Relaxed structures: P61 In2Se3(10-10) on R-3m RbLaO2(0001)

1 cell of In2Se3(10-10) on 12 of RbLaO2(0001), with [1-210] along [11-20]; the film is strained by +3.4% and +0.1% in the plane and −1.0% along its normal. The learned potential PET-MAD placed the film on the substrate, for up to three pairs of terminations. DFT then relaxed up to 6 Å on each side of the interface, with the rest of the substrate held and the rest of the film rigid, and the same atoms of each slab alone.

The interface (48 In, 36 La, 72 O, 36 Rb and 72 Se atoms), relaxed in r2SCAN+rVV10:
264
Lattice="-3.7224 6.4473 0 -16.7506 -9.671 0 0 0 60.48" pbc="T T F"
Rb -15.085 -6.561 7.504
Rb -16.947 -3.338 7.504
Rb -9.502 -3.338 7.504
Rb -11.363 -0.114 7.504
Rb -3.918 -0.114 7.504
Rb -5.779 3.11 7.504
O -13.146 -7.588 9.273
O -15.007 -4.365 9.273
O -7.562 -4.365 9.273
O -9.423 -1.141 9.273
O -1.978 -1.141 9.273
O -3.84 2.083 9.273
O -16.698 -7.491 9.465
O -18.56 -4.267 9.465
O -11.115 -4.267 9.465
O -12.976 -1.044 9.465
O -5.531 -1.044 9.465
O -7.393 2.18 9.465
La -13.03 -5.37 10.399
La -14.892 -2.147 10.399
La -7.447 -2.147 10.399
La -9.308 1.077 10.399
La -1.863 1.077 10.399
La -3.724 4.301 10.399
La -14.909 -8.604 10.632
La -16.77 -5.38 10.632
La -9.325 -5.38 10.632
La -11.187 -2.157 10.632
La -3.742 -2.157 10.632
La -5.603 1.067 10.632
O -13.095 -3.263 11.691
O -14.956 -0.039 11.691
O -7.511 -0.039 11.691
O -9.373 3.184 11.691
O -1.928 3.184 11.691
O -3.789 6.408 11.691
O -14.85 -6.423 11.774
O -16.711 -3.199 11.774
O -9.266 -3.199 11.774
O -11.127 0.024 11.774
O -3.683 0.024 11.774
O -5.544 3.248 11.774
Rb -16.751 -7.522 13.745
Rb -13.028 -7.522 13.745
Rb -18.612 -4.298 13.745
Rb -14.889 -4.298 13.745
Rb -11.167 -4.298 13.745
Rb -7.445 -4.298 13.745
Rb -13.028 -1.075 13.745
Rb -9.306 -1.075 13.745
Rb -5.583 -1.075 13.745
Rb -1.861 -1.075 13.745
Rb -7.445 2.149 13.745
Rb -3.722 2.149 13.745
O -14.889 -8.596 15.798
O -16.751 -5.373 15.798
O -13.028 -5.373 15.798
O -9.306 -5.373 15.798
O -14.889 -2.149 15.798
O -11.167 -2.149 15.798
O -7.445 -2.149 15.798
O -3.722 -2.149 15.798
O -9.306 1.075 15.798
O -5.583 1.075 15.798
O -1.861 1.075 15.798
O -3.722 4.298 15.798
La -14.889 -6.447 16.99
La -11.167 -6.447 16.99
La -16.751 -3.224 16.99
La -13.028 -3.224 16.99
La -9.306 -3.224 16.99
La -5.584 -3.224 16.99
La -11.167 0 16.99
La -7.445 0 16.99
La -3.722 0 16.99
La 0 0 16.99
La -5.583 3.224 16.99
La -1.861 3.224 16.99
O -16.751 -7.522 18.181
O -13.028 -7.522 18.181
O -18.612 -4.298 18.181
O -14.889 -4.298 18.181
O -11.167 -4.298 18.181
O -7.445 -4.298 18.181
O -13.028 -1.075 18.181
O -9.306 -1.075 18.181
O -5.583 -1.075 18.181
O -1.861 -1.075 18.181
O -7.445 2.149 18.181
O -3.722 2.149 18.181
Rb -14.889 -8.596 20.235
Rb -16.751 -5.373 20.235
Rb -13.028 -5.373 20.235
Rb -9.306 -5.373 20.235
Rb -14.889 -2.149 20.235
Rb -11.167 -2.149 20.235
Rb -7.445 -2.149 20.235
Rb -3.722 -2.149 20.235
Rb -9.306 1.075 20.235
Rb -5.583 1.075 20.235
Rb -1.861 1.075 20.235
Rb -3.722 4.298 20.235
O -14.771 -6.477 22.212
O -1.901 3.245 22.201
O -9.394 -3.272 22.324
O -16.72 -3.213 22.296
O -5.6 -3.227 22.282
O -11.224 -0.061 22.288
O -3.751 -0.061 22.271
O -7.456 -0.023 22.291
O -5.672 3.209 22.33
O -3.746 6.341 22.259
O -13.013 -3.22 22.361
O -14.862 -0.036 22.416
La -16.814 -7.596 23.302
La -14.911 -4.395 23.398
La -5.585 -1.09 23.442
La -3.781 2.116 23.429
La -7.442 -4.29 23.454
La -16.774 -1.11 23.491
La -12.953 -1.057 23.547
La -9.28 -1.091 23.475
La -18.654 -4.331 23.562
La -11.208 -4.336 23.616
La -1.891 -1.085 23.579
La -7.487 2.123 23.611
O -14.906 -8.571 24.467
O -16.753 -5.509 24.52
O -1.863 1.147 24.493
O -13.165 -5.416 24.631
O -9.409 1.007 24.596
O -7.48 -2.182 24.678
O -3.758 -2.16 24.73
O -12.955 1.083 24.73
O -5.608 1.058 24.697
O -3.751 4.176 24.673
O -11.143 -2.121 24.804
O -14.694 -2.38 24.962
Rb -15.054 -6.678 26.299
Rb -9.36 -3.295 26.539
Rb -1.878 3.078 26.486
Rb -10.954 0.131 26.642
Rb -5.665 -1.06 26.746
Rb -5.651 3.333 26.663
In -14.197 -2.799 26.824
Se -15.737 -0.677 27.562
Se -16.275 -4.271 27.935
Se -19.936 -3.131 27.984
In -17.634 -2.237 28.788
Se -12.603 -3.151 29.016
Se -8.357 -0.741 29.493
In -11.838 -5.716 29.695
Se -9.225 -4.813 29.694
Se -3.245 -1.4 29.658
Se -1.932 2.594 29.908
In -10.251 -2.378 30.021
In -1.108 0.021 29.954
In -16.473 -5.692 30.093
Se -14.246 -6.826 30.599
Se -9.156 2.572 31.78
Se -14.859 -0.799 31.853
Se -5.112 1.997 31.949
Se -17.262 -4.165 31.997
In -8.659 0.034 31.99
In -12.599 0.469 32.014
In -6.672 4.165 32.087
In -2.833 3.682 32.152
Se -10.879 -1.446 32.377
Se -4.331 5.785 32.407
Se -13.591 -4.049 33.586
Se -14.686 -7.684 33.764
In -12.423 -6.34 33.947
Se -8.926 -4.21 33.855
In -16.071 -5.4 33.973
In -6.295 -3.017 34.082
In -5.26 0.606 34.111
Se -1.672 2.585 34.203
Se -7.569 -0.67 34.293
Se -3.859 -1.55 34.463
Se -11.216 -1.661 35.714
In -13.831 -2.801 35.875
Se -3.912 5.868 35.899
In -18.348 -2.535 36.02
In -12.183 0.764 35.974
Se -14.841 -0.383 36.113
Se -9.575 1.939 36.182
Se -5.508 2.19 36.168
In -3.144 3.383 36.161
Se -16.367 -4.165 36.268
Se -15.307 -7.527 38.047
Se -7.24 -0.672 37.962
Se -13.027 -4.094 38.058
In -10.814 -2.658 38.072
Se -3.196 -1.251 38.115
In -6.786 -3.197 38.208
Se -9.043 -4.559 38.324
In -0.862 0.475 38.252
In -4.788 0.833 38.343
Se -2.485 2.517 38.512
Se -15.452 -0.825 39.763
Se -16.547 -4.46 39.941
Se -10.787 -0.986 40.032
In -14.284 -3.116 40.124
In -17.932 -2.176 40.15
In -8.156 0.207 40.259
In -7.121 3.83 40.288
Se -3.533 5.809 40.38
Se -9.43 2.554 40.47
Se -5.72 1.674 40.64
Se -9.355 -4.885 41.891
In -11.97 -6.024 42.052
Se -2.051 2.645 42.076
In -16.487 -5.759 42.198
In -10.322 -2.46 42.151
Se -12.98 -3.606 42.29
Se -3.647 -1.033 42.345
In -1.283 0.16 42.338
Se -14.506 -7.389 42.445
Se -7.714 -1.285 42.359
Se -9.102 2.552 44.139
Se -17.168 -4.303 44.224
Se -14.889 -0.871 44.235
In -12.675 0.566 44.249
Se -5.057 1.973 44.292
In -8.647 0.026 44.385
In -2.723 3.699 44.43
Se -10.904 -1.336 44.501
In -6.649 4.056 44.52
Se -4.346 5.741 44.689
Se -13.591 -4.049 45.94
Se -14.686 -7.684 46.118
Se -8.926 -4.21 46.209
In -12.423 -6.34 46.301
In -16.071 -5.4 46.327
In -6.295 -3.017 46.436
In -5.26 0.606 46.465
Se -7.569 -0.67 46.647
Se -1.672 2.585 46.557
Se -3.859 -1.55 46.817
Se -11.09 -1.656 48.051
Se -3.854 5.95 48.069
In -12.311 0.62 48.243
In -13.61 -2.92 48.313
Se -9.43 1.726 48.257
In -18.169 -2.493 48.384
Se -14.841 -0.537 48.426
In -2.898 3.613 48.566
Se -16.417 -4.353 48.654
Se -5.228 2.195 48.727
Se -6.418 -0.877 49.826
In -6.694 -3.42 50.211
In -17.152 -8.906 50.361
Se -8.946 -4.585 50.543
In -10.799 -2.606 50.494
Se -13.046 -3.819 50.626
Se -14.881 -7.89 50.684
In -4.148 0.509 50.711
Se -2.269 2.563 50.86
In -6.397 3.073 51.104
Se -2.135 -0.933 51.62
In -7.871 0.021 51.825
Se -8.732 2.558 52.106
Se -9.885 -1.289 52.543
Se -5.547 1.226 52.792

The strained slab of P61 In2Se3(10-10) alone (48 In and 72 Se atoms), relaxed in r2SCAN+rVV10:
120
Lattice="-3.7224 6.4473 0 -16.7506 -9.671 0 0 0 38.4" pbc="T T F"
Se -15.607 -0.609 6.657
Se -19.958 -3.055 6.822
Se -16.015 -4.008 7.326
In -17.796 -2.004 7.572
Se -12.154 -3.041 7.761
Se -9.103 -4.852 8.45
In -14.494 -2.223 8.473
In -11.829 -5.48 8.74
Se -7.78 -0.91 8.651
Se -3.235 -1.379 8.812
In -1.073 -0.003 8.85
Se -1.903 2.579 8.829
In -9.823 -2.371 8.953
In -16.495 -5.742 9.161
Se -14.181 -6.782 9.6
Se -14.55 -0.663 10.699
In -11.777 0.855 10.704
Se -9.353 2.294 10.71
In -8.407 -0.138 10.99
Se -5.085 1.943 10.997
Se -17.144 -4.235 11.124
In -2.745 3.51 11.138
Se -10.76 -1.489 11.246
In -6.318 4.326 11.153
Se -4.048 5.774 11.318
Se -13.479 -4.211 12.578
Se -14.573 -7.847 12.756
Se -8.814 -4.372 12.847
In -12.31 -6.503 12.939
In -15.959 -5.563 12.965
In -6.183 -3.18 13.074
In -5.148 0.444 13.103
Se -1.559 2.422 13.195
Se -7.456 -0.832 13.286
Se -3.746 -1.713 13.456
Se -11.103 -1.824 14.707
In -13.718 -2.963 14.867
Se -3.8 5.706 14.891
In -18.236 -2.698 15.013
In -12.071 0.601 14.966
Se -14.728 -0.545 15.105
Se -9.463 1.776 15.174
Se -5.396 2.028 15.16
In -3.032 3.221 15.153
Se -16.255 -4.328 15.26
Se -15.194 -7.689 17.04
Se -7.128 -0.834 16.954
Se -12.915 -4.257 17.05
In -10.702 -2.82 17.064
Se -3.083 -1.413 17.107
In -6.674 -3.36 17.2
In -0.75 0.312 17.245
Se -8.93 -4.722 17.316
In -4.676 0.67 17.335
Se -2.373 2.355 17.504
Se -15.34 -0.988 18.755
Se -16.434 -4.623 18.933
Se -10.675 -1.149 19.024
In -14.171 -3.279 19.116
In -17.82 -2.339 19.142
In -8.044 0.044 19.251
In -7.009 3.667 19.28
Se -3.42 5.646 19.372
Se -9.318 2.392 19.463
Se -5.607 1.511 19.633
Se -9.242 -5.048 20.884
In -11.857 -6.187 21.044
In -10.21 -2.623 21.143
Se -1.939 2.482 21.068
In -16.375 -5.921 21.19
Se -12.867 -3.769 21.282
Se -3.534 -1.196 21.337
In -1.171 -0.003 21.33
Se -14.394 -7.551 21.437
Se -7.602 -1.447 21.351
Se -8.989 2.389 23.131
Se -17.056 -4.466 23.217
Se -14.776 -1.033 23.227
In -12.563 0.403 23.241
Se -4.944 1.81 23.285
In -8.535 -0.136 23.377
In -2.611 3.536 23.422
Se -10.791 -1.498 23.493
In -6.537 3.894 23.513
Se -4.234 5.579 23.681
Se -13.479 -4.211 24.932
Se -14.573 -7.847 25.11
Se -8.814 -4.372 25.201
In -12.31 -6.503 25.293
In -15.959 -5.563 25.319
In -6.183 -3.18 25.428
In -5.148 0.444 25.457
Se -1.559 2.422 25.549
Se -7.456 -0.832 25.64
Se -3.746 -1.713 25.81
Se -10.978 -1.819 27.043
Se -3.742 5.787 27.061
In -12.199 0.457 27.235
Se -9.318 1.564 27.249
In -13.497 -3.083 27.305
In -18.057 -2.656 27.377
Se -14.729 -0.7 27.418
Se -16.305 -4.515 27.646
In -2.786 3.45 27.558
Se -5.116 2.032 27.719
Se -6.306 -1.04 28.818
In -6.581 -3.583 29.203
In -17.04 -9.068 29.354
Se -8.833 -4.748 29.535
In -10.686 -2.768 29.486
Se -12.934 -3.982 29.619
Se -14.768 -8.053 29.676
In -4.036 0.347 29.703
Se -2.156 2.4 29.852
In -6.284 2.911 30.096
Se -2.023 -1.095 30.613
In -7.759 -0.141 30.818
Se -8.62 2.395 31.099
Se -9.773 -1.452 31.535
Se -5.435 1.063 31.785

The interface (48 In, 36 La, 72 O, 36 Rb and 72 Se atoms), relaxed in r2SCAN+rVV10:
264
Lattice="-3.7224 6.4473 0 -16.7506 -9.671 0 0 0 60.48" pbc="T T F"
Rb -15.085 -6.561 7.652
Rb -16.947 -3.338 7.652
Rb -9.502 -3.338 7.652
Rb -11.363 -0.114 7.652
Rb -3.918 -0.114 7.652
Rb -5.779 3.11 7.652
O -13.146 -7.588 9.421
O -15.007 -4.365 9.421
O -7.562 -4.365 9.421
O -9.423 -1.141 9.421
O -1.978 -1.141 9.421
O -3.84 2.083 9.421
O -16.698 -7.491 9.613
O -18.56 -4.267 9.613
O -11.115 -4.267 9.613
O -12.976 -1.044 9.613
O -5.531 -1.044 9.613
O -7.393 2.18 9.613
La -13.03 -5.37 10.546
La -14.892 -2.147 10.546
La -7.447 -2.147 10.546
La -9.308 1.077 10.546
La -1.863 1.077 10.546
La -3.724 4.301 10.546
La -14.909 -8.604 10.78
La -16.77 -5.38 10.78
La -9.325 -5.38 10.78
La -11.187 -2.157 10.78
La -3.742 -2.157 10.78
La -5.603 1.067 10.78
O -13.095 -3.263 11.839
O -14.956 -0.039 11.839
O -7.511 -0.039 11.839
O -9.373 3.184 11.839
O -1.928 3.184 11.839
O -3.789 6.408 11.839
O -14.85 -6.423 11.922
O -16.711 -3.199 11.922
O -9.266 -3.199 11.922
O -11.127 0.024 11.922
O -3.683 0.024 11.922
O -5.544 3.248 11.922
Rb -16.751 -7.522 13.893
Rb -13.028 -7.522 13.893
Rb -18.612 -4.298 13.893
Rb -14.889 -4.298 13.893
Rb -11.167 -4.298 13.893
Rb -7.445 -4.298 13.893
Rb -13.028 -1.075 13.893
Rb -9.306 -1.075 13.893
Rb -5.583 -1.075 13.893
Rb -1.861 -1.075 13.893
Rb -7.445 2.149 13.893
Rb -3.722 2.149 13.893
O -14.889 -8.596 15.946
O -16.751 -5.373 15.946
O -13.028 -5.373 15.946
O -9.306 -5.373 15.946
O -14.889 -2.149 15.946
O -11.167 -2.149 15.946
O -7.445 -2.149 15.946
O -3.722 -2.149 15.946
O -9.306 1.075 15.946
O -5.583 1.075 15.946
O -1.861 1.075 15.946
O -3.722 4.298 15.946
La -14.889 -6.447 17.138
La -11.167 -6.447 17.138
La -16.751 -3.224 17.138
La -13.028 -3.224 17.138
La -9.306 -3.224 17.138
La -5.584 -3.224 17.138
La -11.167 0 17.138
La -7.445 0 17.138
La -3.722 0 17.138
La 0 0 17.138
La -5.583 3.224 17.138
La -1.861 3.224 17.138
O -16.751 -7.522 18.329
O -13.028 -7.522 18.329
O -18.612 -4.298 18.329
O -14.889 -4.298 18.329
O -11.167 -4.298 18.329
O -7.445 -4.298 18.329
O -13.028 -1.075 18.329
O -9.306 -1.075 18.329
O -5.583 -1.075 18.329
O -1.861 -1.075 18.329
O -7.445 2.149 18.329
O -3.722 2.149 18.329
Rb -14.889 -8.596 20.383
Rb -16.751 -5.373 20.383
Rb -13.028 -5.373 20.383
Rb -9.306 -5.373 20.383
Rb -14.889 -2.149 20.383
Rb -11.167 -2.149 20.383
Rb -7.445 -2.149 20.383
Rb -3.722 -2.149 20.383
Rb -9.306 1.075 20.383
Rb -5.583 1.075 20.383
Rb -1.861 1.075 20.383
Rb -3.722 4.298 20.383
O -14.926 -6.478 22.349
O -16.786 -3.252 22.339
O -9.348 -3.258 22.349
O -3.776 -0.018 22.34
O -5.637 3.204 22.343
O -16.699 -9.633 22.414
O -18.554 -6.424 22.419
O -5.533 -3.176 22.448
O -11.222 -0.027 22.358
O -7.383 0.038 22.438
O -12.966 -3.195 22.461
O -14.824 0.028 22.461
La -14.873 -4.306 23.519
La -7.442 -4.288 23.517
La -16.736 -1.077 23.516
La -9.297 -1.076 23.493
La -1.867 -1.054 23.481
La -3.722 2.155 23.504
La -16.758 -7.532 23.743
La -18.622 -4.308 23.694
La -7.45 2.156 23.75
La -11.166 -4.305 23.775
La -13.034 -1.085 23.767
La -5.594 -1.067 23.759
O -14.974 -2.21 24.649
O -9.36 1.038 24.608
O -1.94 1.032 24.643
O -3.78 4.276 24.59
O -13.101 -5.43 24.659
O -7.523 -2.181 24.654
O -16.652 -5.34 24.781
O -18.513 -2.105 24.79
O -11.042 -2.088 24.79
O -3.621 -2.057 24.794
O -12.911 1.14 24.823
O -5.468 1.162 24.802
Rb -16.704 -3.278 26.635
Rb -10.918 0.099 26.643
Rb -5.404 3.549 26.637
Rb -14.707 -6.424 26.745
Rb -9.112 -3.098 26.811
Rb -3.574 0.169 26.768
In -14.037 -3.561 29.233
Se -11.759 -2.058 29.281
Se -5.363 1.859 29.39
Se -10.467 2.027 29.442
Se -4.012 5.862 29.365
Se -16.327 -1.561 29.54
Se -17.51 -5.523 29.74
In -18.438 -3.03 30.221
In -3.456 3.461 30.165
In -12.023 0.188 30.27
Se -7.985 -0.732 31.272
Se -10.229 -5.165 31.536
Se -4.324 -1.759 31.466
In -6.684 -2.988 31.588
In -5.515 0.647 31.672
In -12.644 -6.756 31.867
In -16.116 -5.904 31.904
Se -13.935 -4.463 31.907
Se -2.895 1.829 32.121
Se -15.062 -8.201 32.464
Se -11.247 -1.673 33.429
In -8.938 0.052 33.59
Se -4.705 5.414 33.613
In -6.962 4.032 33.742
In -12.944 0.309 33.751
Se -10.596 2.092 33.778
Se -17.399 -4.733 33.873
Se -15.203 -1.378 33.966
Se -6.5 1.507 33.969
In -2.904 3.572 33.964
Se -14.11 -4.636 35.696
Se -15.631 -8.429 35.849
In -10.603 -2.535 35.806
Se -8.252 -1.336 35.792
Se -4.14 -1.078 35.781
In -12.15 -6.293 35.942
In -1.542 0.084 35.987
In -16.639 -6.008 36.077
Se -9.842 -5.019 36.058
Se -2.499 2.511 36.246
Se -9.871 2.399 37.497
Se -6.176 1.529 37.675
Se -12.064 -1.722 37.766
In -8.471 0.241 37.858
In -7.461 3.871 37.884
In -14.413 -3.404 37.993
In -18.068 -2.489 38.022
Se -4.825 5.064 38.114
Se -15.809 -1.127 38.204
Se -16.901 -4.781 38.374
Se -9.404 -4.912 39.625
In -7.11 -3.217 39.786
Se -2.826 2.199 39.81
In -11.02 -2.862 39.885
In -5.081 0.828 39.931
Se -8.699 -1.134 40.024
Se -15.594 -7.929 40.079
Se -13.342 -4.533 40.093
In -1.058 0.291 40.072
Se -4.66 -1.703 40.179
Se -15.971 -1.413 41.873
Se -17.492 -5.205 42.026
In -12.464 0.689 41.983
Se -10.114 1.887 41.969
Se -6.001 2.145 41.958
In -14.011 -3.069 42.119
Se -11.703 -1.796 42.235
In -3.403 3.308 42.164
In -18.5 -2.785 42.254
Se -4.36 5.735 42.423
Se -8.01 -0.825 43.674
Se -10.203 -4.946 43.943
Se -4.314 -1.695 43.852
In -6.61 -2.983 44.035
In -5.6 0.647 44.061
In -12.552 -6.628 44.17
In -16.207 -5.712 44.199
Se -2.964 1.84 44.291
Se -13.948 -4.351 44.381
Se -15.04 -8.005 44.551
Se -11.265 -1.689 45.802
In -8.971 0.006 45.963
Se -4.687 5.422 45.987
In -12.882 0.362 46.062
In -6.942 4.051 46.109
Se -10.56 2.09 46.201
In -2.919 3.515 46.249
Se -17.455 -4.706 46.256
Se -15.204 -1.309 46.27
Se -6.521 1.521 46.356
Se -14.088 -4.633 48.131
In -10.58 -2.585 48.098
Se -4.169 -0.991 48.063
Se -8.261 -1.275 48.173
Se -15.652 -8.447 48.268
In -12.157 -6.331 48.338
In -1.508 0.118 48.308
Se -9.828 -5.045 48.422
In -16.567 -5.971 48.464
Se -2.497 2.526 48.619
Se -9.966 2.596 49.576
Se -11.978 -1.652 49.984
Se -6.411 1.515 50
In -8.886 0.328 50.138
In -7.559 3.92 50.146
In -14.373 -3.435 50.5
In -18.081 -2.494 50.489
Se -5.011 5.141 50.533
Se -15.805 -1.153 50.589
Se -16.868 -4.799 50.775
In -7.367 -2.951 51.786
In -4.914 0.706 51.871
In -10.973 -3.09 51.951
In -1.117 0.813 51.987
Se -8.983 -0.933 52.345
Se -9.05 -4.716 52.476
Se -4.937 -1.803 52.481
Se -15.584 -8.143 52.615
Se -13.214 -4.073 52.687
Se -3.107 2.128 52.855

The strained slab of P61 In2Se3(10-10) alone (48 In and 72 Se atoms), relaxed in r2SCAN+rVV10:
120
Lattice="-3.7224 6.4473 0 -16.7506 -9.671 0 0 0 38.4" pbc="T T F"
Se -11.906 -1.962 7.357
Se -10.244 1.984 7.623
Se -5.455 2.039 7.568
Se -17.468 -5.652 7.785
Se -16.17 -1.646 7.762
Se -3.973 5.948 7.786
In -12.05 0.395 8.233
In -3.438 3.468 8.238
In -18.317 -3.215 8.446
In -13.967 -2.866 8.449
Se -8.114 -0.843 9.436
Se -4.36 -1.643 9.632
In -5.825 0.621 9.636
Se -10.233 -5.118 9.679
In -6.626 -3.015 9.734
In -12.64 -6.698 10.034
In -16.836 -6.635 10.094
Se -14.27 -4.679 10.118
Se -2.61 1.919 10.28
Se -14.912 -8.254 10.652
Se -11.272 -1.666 11.604
In -8.944 0.048 11.769
Se -4.728 5.441 11.781
In -12.901 0.374 11.902
In -7.005 4.067 11.878
Se -17.338 -4.824 11.985
Se -6.478 1.535 12.035
Se -10.581 2.101 11.963
Se -15.178 -1.333 12.112
In -2.932 3.633 12.165
Se -14.123 -4.635 13.867
Se -15.644 -8.427 14.02
In -10.616 -2.533 13.977
Se -8.265 -1.335 13.963
Se -4.153 -1.077 13.953
In -12.163 -6.291 14.113
In -16.652 -6.007 14.248
Se -9.855 -5.018 14.229
In -1.554 0.086 14.158
Se -2.512 2.513 14.417
Se -9.884 2.4 15.668
Se -6.188 1.53 15.846
Se -12.077 -1.72 15.937
In -8.484 0.243 16.029
In -7.474 3.872 16.055
In -14.425 -3.403 16.164
In -18.081 -2.487 16.193
Se -4.838 5.065 16.285
Se -15.822 -1.126 16.375
Se -16.914 -4.779 16.545
Se -9.417 -4.911 17.796
In -7.123 -3.216 17.957
Se -2.839 2.2 17.981
In -11.033 -2.86 18.056
In -5.094 0.829 18.103
Se -15.606 -7.928 18.25
Se -8.712 -1.132 18.195
In -1.071 0.293 18.243
Se -13.355 -4.531 18.264
Se -4.673 -1.701 18.35
Se -15.984 -1.411 20.044
Se -10.126 1.889 20.14
Se -6.014 2.147 20.13
Se -17.505 -5.204 20.197
In -12.477 0.691 20.154
In -14.024 -3.067 20.29
In -3.416 3.309 20.335
In -18.513 -2.783 20.426
Se -11.716 -1.794 20.406
Se -4.373 5.736 20.594
Se -8.023 -0.823 21.845
Se -4.327 -1.693 22.023
Se -10.216 -4.944 22.114
In -6.623 -2.981 22.206
In -5.612 0.649 22.232
In -12.564 -6.626 22.341
In -16.22 -5.711 22.37
Se -2.977 1.842 22.462
Se -13.961 -4.349 22.553
Se -15.053 -8.003 22.723
Se -11.278 -1.687 23.974
In -8.984 0.008 24.134
In -12.895 0.364 24.233
Se -4.7 5.424 24.158
In -6.955 4.053 24.28
Se -17.468 -4.704 24.427
Se -15.216 -1.307 24.441
Se -10.573 2.092 24.372
In -2.932 3.516 24.42
Se -6.534 1.522 24.527
Se -4.182 -0.989 26.234
Se -14.101 -4.631 26.303
In -10.593 -2.583 26.269
Se -8.274 -1.273 26.344
Se -15.665 -8.445 26.439
In -12.17 -6.33 26.509
In -1.521 0.12 26.48
In -16.58 -5.969 26.635
Se -9.841 -5.043 26.593
Se -2.51 2.528 26.79
Se -9.979 2.597 27.747
Se -11.991 -1.651 28.155
Se -6.424 1.517 28.171
In -8.899 0.33 28.309
In -7.572 3.921 28.317
In -14.386 -3.433 28.672
In -18.094 -2.492 28.66
Se -5.024 5.142 28.704
Se -15.818 -1.152 28.76
Se -16.881 -4.797 28.946
In -7.38 -2.949 29.957
In -4.927 0.707 30.042
In -10.986 -3.088 30.122
In -1.13 0.814 30.158
Se -8.996 -0.932 30.516
Se -9.062 -4.715 30.647
Se -4.95 -1.801 30.652
Se -15.597 -8.141 30.786
Se -13.227 -4.071 30.858
Se -3.119 2.13 31.027
